Relaxed structures from a DFT study of Ge on Cu's site at the 1/2⟨110⟩ edge dislocation in Cu (Fm-3m)

They can include metastable forms and reference structures, such as a clean host or a free molecule. Learned potentials proposed many of the starting structures, and made any amorphous part.

The defect in the dipole's cell (Cu743Ge), relaxed in PBEsol with the first 506 atoms held:
744
Lattice="39.2928 0 0 0.0652 24.6673 2.1821 0 0 8.7284" pbc="T T T"
Cu 5.089 1.185 0.643
Cu 7.713 1.241 0.63
Cu 12.999 1.242 0.629
Cu 15.63 1.194 0.639
Cu 10.354 1.254 0.627
Cu 18.799 7.198 0.646
Cu 23.487 0.863 0.704
Cu 20.872 0.974 0.684
Cu 18.251 1.096 0.66
Cu 4.413 7.314 0.707
Cu 16.393 7.328 0.745
Cu 6.801 7.376 0.841
Cu 14.007 7.36 0.882
Cu 9.194 7.347 0.952
Cu 11.606 7.337 0.968
Cu 11.69 3.262 1.247
Cu 1.09 3.043 1.344
Cu 19.637 3.057 1.338
Cu 3.714 3.163 1.313
Cu 6.355 3.248 1.277
Cu 14.358 3.248 1.267
Cu 17.007 3.177 1.303
Cu 9.016 3.266 1.251
Cu 25.071 9.005 1.345
Cu 27.552 8.967 1.328
Cu 30.038 8.955 1.322
Cu 32.524 8.962 1.328
Cu 35.009 8.998 1.342
Cu 27.433 2.8 1.384
Cu 22.25 2.94 1.364
Cu 24.846 2.852 1.379
Cu 22.6 9.085 1.366
Cu 37.483 9.075 1.36
Cu 0.648 9.191 1.385
Cu 20.147 9.207 1.397
Cu 3.089 9.328 1.43
Cu 17.708 9.346 1.448
Cu 22.742 15.31 1.433
Cu 5.526 9.432 1.498
Cu 15.269 9.433 1.52
Cu 20.303 15.45 1.482
Cu 5.437 15.64 1.531
Cu 15.375 15.643 1.532
Cu 17.848 15.568 1.511
Cu 7.921 15.679 1.546
Cu 12.893 15.679 1.548
Cu 10.399 9.442 1.607
Cu 12.832 9.444 1.587
Cu 7.966 9.455 1.571
Cu 10.407 15.689 1.554
Cu 10.356 5.27 1.825
Cu 13.034 5.269 1.841
Cu 4.961 5.233 1.935
Cu 15.742 5.24 1.909
Cu 7.671 5.276 1.856
Cu 21.044 5.02 2.031
Cu 38.989 5.01 2.039
Cu 2.3 5.124 2.001
Cu 18.425 5.138 1.986
Cu 28.745 4.833 2.072
Cu 31.298 4.831 2.073
Cu 23.625 4.925 2.056
Cu 26.189 4.862 2.068
Cu 33.853 4.858 2.071
Cu 36.414 4.918 2.061
Cu 23.883 11.112 2.106
Cu 26.346 11.054 2.075
Cu 21.429 11.22 2.137
Cu 24.061 17.325 2.143
Cu 1.818 11.341 2.164
Cu 18.982 11.357 2.171
Cu 4.266 11.46 2.203
Cu 6.72 11.522 2.248
Cu 16.533 11.468 2.212
Cu 21.652 17.459 2.234
Cu 24.803 23.457 2.235
Cu 22.181 23.559 2.213
Cu 19.561 23.681 2.189
Cu 3.9 23.779 2.171
Cu 16.947 23.789 2.17
Cu 6.506 23.856 2.16
Cu 9.114 23.892 2.158
Cu 11.727 23.894 2.159
Cu 14.338 23.862 2.16
Cu 9.175 11.532 2.286
Cu 11.625 11.528 2.291
Cu 14.078 11.518 2.26
Cu 19.193 17.585 2.266
Cu 6.636 17.729 2.274
Cu 14.188 17.732 2.275
Cu 16.699 17.677 2.273
Cu 9.154 17.755 2.276
Cu 11.671 17.755 2.277
Cu 3.779 1.138 2.835
Cu 6.399 1.22 2.817
Cu 14.316 1.224 2.814
Cu 16.941 1.15 2.831
Cu 9.031 1.251 2.81
Cu 11.678 1.251 2.809
Cu 24.998 6.94 2.784
Cu 27.512 6.899 2.781
Cu 30.03 6.886 2.78
Cu 32.547 6.896 2.782
Cu 35.064 6.934 2.784
Cu 22.495 7.017 2.787
Cu 37.572 7.008 2.784
Cu 0.765 7.115 2.794
Cu 20.02 7.13 2.805
Cu 3.209 7.248 2.841
Cu 25.143 13.148 2.826
Cu 24.791 0.82 2.893
Cu 22.18 0.915 2.877
Cu 19.562 1.036 2.854
Cu 17.591 7.269 2.869
Cu 22.69 13.235 2.871
Cu 20.244 13.369 2.907
Cu 3.01 13.484 2.937
Cu 17.794 13.494 2.938
Cu 5.608 7.36 2.953
Cu 15.2 7.36 2.996
Cu 5.47 13.57 2.965
Cu 7.936 13.607 2.993
Cu 10.403 13.612 3.007
Cu 12.869 13.604 2.997
Cu 15.334 13.572 2.97
Cu 20.692 19.578 3.042
Cu 18.099 19.684 3.009
Cu 5.306 19.753 2.991
Cu 7.864 19.8 2.985
Cu 10.417 19.815 2.985
Cu 12.971 19.803 2.987
Cu 15.529 19.76 2.993
Cu 12.81 7.347 3.118
Cu 7.995 7.365 3.088
Cu 23.334 19.458 3.099
Cu 10.399 7.336 3.155
Cu 7.683 3.263 3.444
Cu 10.353 3.264 3.428
Cu 13.026 3.259 3.437
Cu 20.946 2.996 3.534
Cu 2.4 3.104 3.512
Cu 18.324 3.12 3.504
Cu 5.032 3.214 3.477
Cu 15.685 3.222 3.467
Cu 23.833 9.04 3.537
Cu 26.311 8.982 3.518
Cu 28.795 8.958 3.506
Cu 31.281 8.956 3.506
Cu 33.767 8.975 3.517
Cu 36.248 9.031 3.533
Cu 26.14 2.821 3.565
Cu 23.549 2.892 3.555
Cu 21.371 9.142 3.562
Cu 38.715 9.129 3.553
Cu 1.87 9.259 3.587
Cu 18.926 9.278 3.602
Cu 4.307 9.389 3.643
Cu 23.96 15.253 3.582
Cu 21.523 15.38 3.643
Cu 14.05 9.445 3.74
Cu 16.489 9.4 3.664
Cu 6.747 9.452 3.719
Cu 19.077 15.513 3.68
Cu 4.199 15.605 3.705
Cu 16.613 15.611 3.704
Cu 6.678 15.664 3.721
Cu 9.164 15.687 3.733
Cu 11.65 15.686 3.735
Cu 14.135 15.665 3.723
Cu 22.108 21.536 3.732
Cu 19.487 21.659 3.703
Cu 6.545 21.821 3.673
Cu 14.296 21.827 3.674
Cu 16.885 21.76 3.683
Cu 9.128 21.856 3.671
Cu 11.711 21.858 3.672
Cu 9.183 9.448 3.778
Cu 11.615 9.441 3.786
Cu 9.018 5.274 4.016
Cu 11.693 5.269 4.009
Cu 17.093 5.196 4.133
Cu 6.315 5.265 4.074
Cu 14.385 5.262 4.051
Cu 24.909 4.889 4.246
Cu 35.132 4.884 4.25
Cu 22.338 4.968 4.228
Cu 37.699 4.961 4.234
Cu 0.993 5.065 4.204
Cu 19.741 5.077 4.194
Cu 3.622 5.183 4.154
Cu 27.579 11.041 4.244
Cu 27.468 4.844 4.253
Cu 30.021 4.828 4.255
Cu 32.575 4.841 4.255
Cu 25.114 11.077 4.273
Cu 22.654 11.16 4.304
Cu 20.205 11.288 4.336
Cu 5.203 23.822 4.347
Cu 15.642 23.831 4.346
Cu 7.809 23.879 4.34
Cu 10.42 23.897 4.341
Cu 13.033 23.882 4.341
Cu 3.041 11.406 4.365
Cu 17.758 11.419 4.373
Cu 5.492 11.499 4.407
Cu 15.305 11.501 4.418
Cu 22.862 17.388 4.38
Cu 20.428 17.526 4.438
Cu 23.492 23.503 4.407
Cu 20.87 23.62 4.383
Cu 18.253 23.739 4.361
Cu 7.948 11.531 4.452
Cu 10.4 11.53 4.475
Cu 12.851 11.526 4.461
Cu 17.949 17.636 4.453
Cu 5.379 17.704 4.455
Cu 7.895 17.745 4.457
Cu 12.93 17.747 4.459
Cu 15.445 17.709 4.456
Cu 10.413 17.758 4.459
Cu 20.872 0.974 5.048
Cu 18.251 1.096 5.024
Cu 5.089 1.185 5.007
Cu 7.713 1.241 4.994
Cu 12.999 1.242 4.993
Cu 15.63 1.194 5.003
Cu 10.354 1.254 4.991
Cu 26.254 6.915 4.964
Cu 28.771 6.889 4.962
Cu 31.288 6.888 4.963
Cu 33.806 6.911 4.966
Cu 23.744 6.974 4.967
Cu 36.32 6.966 4.966
Cu 21.253 7.069 4.975
Cu 38.819 7.058 4.969
Cu 1.993 7.179 4.992
Cu 18.799 7.198 5.011
Cu 23.916 13.183 5.031
Cu 23.487 0.863 5.068
Cu 4.413 7.314 5.071
Cu 16.393 7.328 5.109
Cu 21.467 13.3 5.072
Cu 19.02 13.436 5.105
Cu 4.239 13.533 5.133
Cu 16.565 13.54 5.136
Cu 6.801 7.376 5.206
Cu 14.007 7.36 5.246
Cu 6.703 13.594 5.162
Cu 9.17 13.612 5.185
Cu 11.636 13.61 5.187
Cu 14.101 13.593 5.167
Cu 22.005 19.517 5.248
Cu 19.391 19.634 5.205
Cu 16.812 19.727 5.182
Cu 6.586 19.781 5.169
Cu 9.141 19.811 5.166
Cu 11.694 19.812 5.167
Cu 14.249 19.785 5.171
Cu 9.194 7.347 5.316
Cu 11.606 7.337 5.332
Cu 6.355 3.248 5.641
Cu 14.358 3.248 5.632
Cu 9.016 3.266 5.615
Cu 11.69 3.262 5.612
Cu 27.433 2.8 5.749
Cu 22.25 2.94 5.728
Cu 24.846 2.852 5.743
Cu 1.09 3.043 5.708
Cu 19.637 3.057 5.702
Cu 3.714 3.163 5.677
Cu 17.007 3.177 5.668
Cu 25.071 9.005 5.709
Cu 27.552 8.967 5.693
Cu 30.038 8.955 5.686
Cu 32.524 8.962 5.692
Cu 35.009 8.998 5.707
Cu 22.6 9.085 5.73
Cu 37.483 9.075 5.724
Cu 0.648 9.191 5.75
Cu 20.147 9.207 5.761
Cu 3.089 9.328 5.794
Cu 17.708 9.346 5.812
Cu 22.742 15.31 5.798
Cu 20.303 15.45 5.846
Cu 5.526 9.432 5.862
Cu 15.269 9.433 5.884
Cu 7.966 9.455 5.936
Cu 5.437 15.64 5.896
Cu 15.375 15.643 5.896
Cu 17.848 15.568 5.875
Cu 7.921 15.679 5.91
Cu 10.407 15.689 5.918
Cu 12.893 15.679 5.912
Cu 23.424 21.477 5.933
Cu 20.795 21.598 5.898
Cu 18.184 21.713 5.874
Cu 5.251 21.791 5.859
Cu 7.837 21.843 5.854
Cu 13.003 21.847 5.855
Cu 15.589 21.798 5.86
Cu 10.42 21.861 5.854
Cu 10.399 9.442 5.971
Cu 12.832 9.444 5.951
Cu 7.671 5.276 6.22
Cu 10.356 5.27 6.189
Cu 13.034 5.268 6.205
Cu 18.425 5.138 6.35
Cu 4.961 5.233 6.299
Cu 15.742 5.24 6.273
Cu 28.745 4.833 6.436
Cu 31.298 4.831 6.437
Cu 23.625 4.925 6.421
Cu 26.189 4.862 6.432
Cu 33.853 4.858 6.435
Cu 36.414 4.918 6.425
Cu 21.044 5.02 6.395
Cu 38.989 5.01 6.403
Cu 2.3 5.124 6.365
Cu 26.346 11.054 6.439
Cu 23.883 11.112 6.471
Cu 21.429 11.22 6.501
Cu 1.818 11.341 6.528
Cu 18.982 11.357 6.535
Cu 24.061 17.325 6.507
Cu 3.9 23.779 6.536
Cu 16.947 23.789 6.534
Cu 6.506 23.856 6.524
Cu 9.114 23.892 6.523
Cu 11.727 23.894 6.523
Cu 14.338 23.862 6.525
Cu 4.266 11.46 6.567
Cu 6.72 11.522 6.612
Cu 9.175 11.532 6.65
Cu 14.078 11.518 6.624
Cu 16.533 11.468 6.577
Cu 21.652 17.459 6.599
Cu 19.193 17.585 6.631
Cu 6.636 17.729 6.638
Cu 14.188 17.732 6.639
Cu 16.699 17.677 6.637
Cu 9.154 17.755 6.641
Cu 11.671 17.755 6.642
Cu 24.803 23.457 6.599
Cu 22.181 23.559 6.577
Cu 19.561 23.681 6.553
Cu 11.625 11.528 6.655
Cu 24.998 6.94 7.148
Cu 27.512 6.899 7.145
Cu 30.03 6.886 7.144
Cu 32.547 6.896 7.146
Cu 35.064 6.934 7.148
Cu 37.572 7.008 7.148
Cu 22.18 0.915 7.241
Cu 19.562 1.036 7.218
Cu 3.779 1.138 7.199
Cu 6.399 1.22 7.181
Cu 14.316 1.224 7.178
Cu 16.941 1.15 7.195
Cu 9.031 1.251 7.173
Cu 11.678 1.251 7.173
Cu 22.495 7.017 7.151
Cu 0.765 7.115 7.157
Cu 20.02 7.13 7.168
Cu 3.209 7.248 7.204
Cu 17.591 7.269 7.233
Cu 25.143 13.148 7.19
Cu 22.69 13.235 7.235
Cu 24.791 0.82 7.256
Cu 5.608 7.36 7.316
Cu 20.244 13.369 7.271
Cu 3.01 13.484 7.302
Cu 17.794 13.494 7.303
Cu 5.47 13.57 7.33
Cu 15.334 13.572 7.334
Cu 7.864 19.8 7.349
Cu 10.417 19.815 7.349
Cu 15.2 7.36 7.36
Cu 7.936 13.607 7.357
Cu 10.403 13.612 7.371
Cu 12.869 13.604 7.362
Cu 20.692 19.578 7.406
Cu 18.099 19.684 7.374
Cu 5.306 19.753 7.355
Cu 12.971 19.803 7.351
Cu 15.529 19.76 7.357
Cu 10.399 7.336 7.519
Cu 12.809 7.347 7.482
Cu 7.995 7.365 7.452
Cu 23.334 19.458 7.463
Cu 5.032 3.214 7.841
Cu 15.685 3.222 7.83
Cu 7.683 3.263 7.808
Cu 10.353 3.264 7.792
Cu 13.026 3.259 7.801
Cu 26.14 2.821 7.929
Cu 23.549 2.892 7.919
Cu 20.946 2.996 7.898
Cu 2.4 3.104 7.875
Cu 18.324 3.12 7.868
Cu 23.833 9.04 7.901
Cu 26.311 8.982 7.882
Cu 28.795 8.958 7.869
Cu 31.281 8.956 7.869
Cu 33.767 8.975 7.881
Cu 36.248 9.031 7.896
Cu 21.371 9.142 7.926
Cu 38.715 9.129 7.917
Cu 23.96 15.253 7.947
Cu 1.87 9.259 7.951
Cu 18.926 9.278 7.965
Cu 4.307 9.389 8.007
Cu 16.489 9.4 8.028
Cu 21.523 15.379 8.007
Cu 19.077 15.513 8.045
Cu 6.545 21.821 8.037
Cu 14.296 21.827 8.038
Cu 16.885 21.76 8.048
Cu 9.128 21.856 8.036
Cu 11.711 21.858 8.036
Cu 9.183 9.448 8.142
Cu 14.05 9.445 8.104
Cu 6.747 9.452 8.083
Cu 4.199 15.605 8.07
Cu 16.613 15.611 8.069
Cu 6.678 15.664 8.086
Cu 9.164 15.687 8.098
Cu 11.65 15.686 8.099
Cu 14.135 15.665 8.088
Cu 22.108 21.536 8.097
Cu 19.487 21.659 8.067
Cu 11.615 9.441 8.15
Cu 6.315 5.265 8.438
Cu 9.018 5.274 8.38
Cu 11.693 5.269 8.373
Cu 14.385 5.262 8.414
Cu 3.622 5.183 8.518
Cu 17.093 5.196 8.497
Cu 27.468 4.844 8.616
Cu 30.021 4.828 8.618
Cu 32.575 4.841 8.619
Cu 24.909 4.889 8.609
Cu 35.132 4.884 8.613
Cu 22.338 4.968 8.592
Cu 37.699 4.961 8.597
Cu 0.993 5.065 8.568
Cu 19.741 5.077 8.558
Cu 27.579 11.041 8.608
Cu 25.114 11.077 8.637
Cu 22.654 11.16 8.668
Cu 20.205 11.288 8.699
Cu 3.041 11.406 8.729
Cu 17.758 11.419 8.737
Cu 22.862 17.388 8.744
Cu 20.87 23.62 8.748
Cu 18.253 23.739 8.725
Cu 5.203 23.822 8.711
Cu 15.642 23.831 8.711
Cu 7.809 23.879 8.705
Cu 10.42 23.897 8.706
Cu 13.033 23.882 8.706
Cu 5.492 11.499 8.771
Cu 7.948 11.531 8.816
Cu 10.4 11.53 8.839
Cu 12.851 11.526 8.825
Cu 15.305 11.501 8.782
Cu 20.428 17.526 8.803
Cu 17.949 17.636 8.818
Cu 5.379 17.704 8.82
Cu 7.895 17.745 8.822
Cu 12.93 17.747 8.823
Cu 15.445 17.709 8.821
Cu 10.413 17.758 8.824
Cu 23.492 23.503 8.771
Cu 26.254 6.915 9.328
Cu 28.771 6.889 9.326
Cu 31.288 6.888 9.327
Cu 33.806 6.911 9.329
Cu 23.744 6.974 9.331
Cu 36.32 6.966 9.33
Cu 21.253 7.069 9.338
Cu 38.819 7.058 9.332
Cu 1.993 7.179 9.356
Cu 23.916 13.183 9.396
Cu 21.467 13.3 9.436
Cu 19.02 13.436 9.47
Cu 4.239 13.533 9.498
Cu 16.565 13.54 9.501
Cu 6.703 13.594 9.527
Cu 9.17 13.612 9.549
Cu 14.101 13.593 9.532
Cu 16.812 19.727 9.546
Cu 6.586 19.781 9.534
Cu 9.141 19.811 9.531
Cu 11.694 19.812 9.532
Cu 14.249 19.785 9.536
Cu 11.636 13.61 9.552
Cu 22.005 19.517 9.613
Cu 19.391 19.634 9.57
Cu 18.184 21.713 10.239
Cu 5.251 21.791 10.224
Cu 7.837 21.843 10.218
Cu 13.003 21.847 10.22
Cu 15.589 21.798 10.224
Cu 10.42 21.861 10.219
Cu 23.424 21.477 10.297
Cu 20.795 21.598 10.263
Cu 26.094 0.788 0.715
Cu 28.704 0.754 0.717
Cu 31.32 0.752 0.715
Cu 33.927 0.785 0.712
Cu 36.532 0.857 0.703
Cu 39.145 0.964 0.686
Cu 2.47 1.083 0.664
Cu 30.017 2.783 1.385
Cu 32.599 2.798 1.385
Cu 35.184 2.847 1.381
Cu 37.775 2.932 1.367
Cu 25.18 15.215 1.362
Cu 34.924 15.201 1.369
Cu 37.368 15.29 1.435
Cu 0.511 15.439 1.484
Cu 2.965 15.559 1.512
Cu 28.844 17.303 1.915
Cu 31.255 17.295 1.915
Cu 26.447 17.28 2.008
Cu 33.663 17.271 2.013
Cu 28.812 11.034 2.053
Cu 31.278 11.031 2.053
Cu 33.744 11.045 2.074
Cu 36.209 11.1 2.103
Cu 38.664 11.206 2.131
Cu 36.068 17.289 2.144
Cu 38.467 17.45 2.239
Cu 27.427 23.407 2.248
Cu 30.07 23.396 2.249
Cu 32.716 23.399 2.242
Cu 35.344 23.452 2.229
Cu 37.964 23.552 2.211
Cu 1.289 23.671 2.191
Cu 1.632 17.575 2.268
Cu 4.125 17.67 2.272
Cu 27.597 13.118 2.781
Cu 30.049 13.112 2.764
Cu 32.501 13.11 2.783
Cu 34.956 13.134 2.828
Cu 30.011 0.75 2.898
Cu 27.397 0.767 2.899
Cu 32.625 0.763 2.896
Cu 35.229 0.815 2.891
Cu 37.838 0.907 2.878
Cu 1.161 1.024 2.858
Cu 37.408 13.222 2.87
Cu 0.562 13.356 2.905
Cu 0.16 19.569 3.037
Cu 2.741 19.674 3.007
Cu 36.851 19.442 3.08
Cu 26.032 19.384 3.179
Cu 28.716 19.375 3.229
Cu 31.348 19.368 3.235
Ge 34.084 19.392 3.186
Cu 39.076 2.985 3.538
Cu 26.399 15.199 3.507
Cu 28.834 15.2 3.455
Cu 31.265 15.193 3.457
Cu 33.703 15.187 3.511
Cu 28.724 2.788 3.567
Cu 31.308 2.787 3.567
Cu 33.891 2.818 3.567
Cu 36.478 2.885 3.557
Cu 36.144 15.238 3.589
Cu 38.583 15.367 3.645
Cu 1.735 15.503 3.682
Cu 38.041 21.531 3.731
Cu 1.361 21.65 3.702
Cu 3.958 21.752 3.684
Cu 24.742 21.43 3.771
Cu 27.393 21.388 3.801
Cu 30.054 21.389 3.815
Cu 32.711 21.389 3.803
Cu 35.419 21.43 3.762
Cu 27.642 17.291 4.133
Cu 30.047 17.304 4.087
Cu 32.448 17.265 4.148
Cu 30.045 11.031 4.232
Cu 32.511 11.035 4.244
Cu 34.977 11.066 4.271
Cu 37.438 11.148 4.299
Cu 0.596 11.273 4.329
Cu 25.254 17.287 4.259
Cu 34.857 17.272 4.266
Cu 37.256 17.374 4.39
Cu 0.397 17.517 4.442
Cu 26.112 23.427 4.426
Cu 28.744 23.4 4.433
Cu 31.391 23.398 4.429
Cu 34.03 23.418 4.416
Cu 36.655 23.499 4.403
Cu 39.275 23.611 4.384
Cu 2.596 23.728 4.363
Cu 2.876 17.627 4.454
Cu 28.823 13.115 4.95
Cu 2.471 1.083 5.029
Cu 26.371 13.128 4.984
Cu 31.275 13.112 4.951
Cu 33.728 13.119 4.986
Cu 36.182 13.172 5.032
Cu 26.093 0.788 5.08
Cu 28.704 0.754 5.081
Cu 31.318 0.752 5.079
Cu 33.927 0.782 5.077
Cu 36.533 0.857 5.067
Cu 39.145 0.964 5.051
Cu 38.631 13.287 5.07
Cu 1.785 13.424 5.104
Cu 38.137 19.508 5.243
Cu 1.45 19.624 5.203
Cu 4.025 19.718 5.18
Cu 24.678 19.411 5.321
Cu 35.471 19.406 5.329
Cu 27.383 19.374 5.394
Cu 30.053 19.374 5.423
Cu 32.71 19.368 5.423
Cu 30.05 15.201 5.632
Cu 30.017 2.783 5.749
Cu 32.6 2.797 5.75
Cu 35.183 2.845 5.745
Cu 37.775 2.931 5.731
Cu 25.18 15.215 5.726
Cu 27.618 15.197 5.657
Cu 32.484 15.189 5.664
Cu 34.924 15.207 5.732
Cu 37.363 15.298 5.803
Cu 0.509 15.44 5.848
Cu 2.965 15.559 5.877
Cu 36.724 21.474 5.929
Cu 0.058 21.591 5.897
Cu 2.661 21.704 5.874
Cu 26.066 21.399 5.97
Cu 28.723 21.386 5.993
Cu 31.391 21.387 5.994
Cu 34.067 21.4 5.973
Cu 28.843 17.302 6.28
Cu 31.257 17.3 6.285
Cu 28.811 11.034 6.417
Cu 31.278 11.031 6.417
Cu 33.744 11.047 6.439
Cu 26.447 17.28 6.373
Cu 33.658 17.269 6.382
Cu 36.208 11.102 6.467
Cu 38.664 11.206 6.495
Cu 36.048 17.315 6.516
Cu 38.463 17.45 6.605
Cu 1.631 17.575 6.632
Cu 4.126 17.67 6.637
Cu 27.426 23.408 6.613
Cu 30.067 23.396 6.614
Cu 32.713 23.403 6.605
Cu 35.344 23.453 6.592
Cu 37.966 23.553 6.576
Cu 1.29 23.671 6.556
Cu 27.597 13.118 7.145
Cu 30.048 13.112 7.128
Cu 32.5 13.111 7.147
Cu 37.837 0.906 7.242
Cu 1.16 1.023 7.222
Cu 34.956 13.138 7.191
Cu 37.408 13.222 7.234
Cu 30.013 0.748 7.262
Cu 27.399 0.766 7.263
Cu 32.625 0.761 7.262
Cu 35.229 0.814 7.256
Cu 0.561 13.357 7.27
Cu 0.154 19.567 7.4
Cu 2.741 19.674 7.371
Cu 26.032 19.384 7.544
Cu 34.098 19.375 7.549
Cu 36.815 19.451 7.45
Cu 28.722 19.374 7.593
Cu 31.389 19.371 7.602
Cu 28.835 15.2 7.82
Cu 31.266 15.195 7.822
Cu 28.725 2.788 7.931
Cu 31.308 2.787 7.931
Cu 33.891 2.818 7.93
Cu 36.478 2.885 7.921
Cu 39.077 2.984 7.902
Cu 26.4 15.199 7.871
Cu 33.703 15.187 7.877
Cu 36.145 15.24 7.951
Cu 38.581 15.37 8.009
Cu 1.735 15.503 8.046
Cu 3.958 21.751 8.048
Cu 24.742 21.43 8.134
Cu 35.402 21.421 8.12
Cu 38.04 21.53 8.089
Cu 1.36 21.649 8.067
Cu 27.394 21.387 8.167
Cu 30.059 21.383 8.173
Cu 32.734 21.38 8.156
Cu 30.051 17.305 8.448
Cu 27.643 17.291 8.498
Cu 32.461 17.281 8.501
Cu 30.045 11.031 8.597
Cu 32.511 11.035 8.608
Cu 34.977 11.067 8.635
Cu 25.255 17.288 8.623
Cu 34.852 17.268 8.627
Cu 37.438 11.147 8.663
Cu 0.596 11.272 8.693
Cu 37.249 17.382 8.748
Cu 39.273 23.611 8.748
Cu 2.595 23.728 8.727
Cu 0.396 17.514 8.804
Cu 2.875 17.626 8.817
Cu 26.113 23.426 8.79
Cu 28.748 23.397 8.797
Cu 31.395 23.394 8.79
Cu 34.031 23.419 8.78
Cu 36.653 23.496 8.764
Cu 26.37 13.128 9.348
Cu 28.823 13.114 9.314
Cu 31.275 13.113 9.315
Cu 33.727 13.118 9.351
Cu 36.183 13.171 9.396
Cu 38.633 13.284 9.433
Cu 1.785 13.423 9.468
Cu 4.025 19.718 9.544
Cu 38.143 19.507 9.601
Cu 1.451 19.623 9.565
Cu 24.677 19.411 9.685
Cu 32.722 19.371 9.748
Cu 35.495 19.393 9.657
Cu 27.382 19.375 9.756
Cu 30.051 19.373 9.779
Cu 27.617 15.197 10.022
Cu 30.049 15.199 9.995
Cu 32.485 15.193 10.026
Cu 2.661 21.703 10.238
Cu 26.065 21.399 10.334
Cu 31.386 21.386 10.345
Cu 34.077 21.4 10.305
Cu 36.733 21.473 10.282
Cu 0.056 21.59 10.26
Cu 28.726 21.385 10.356
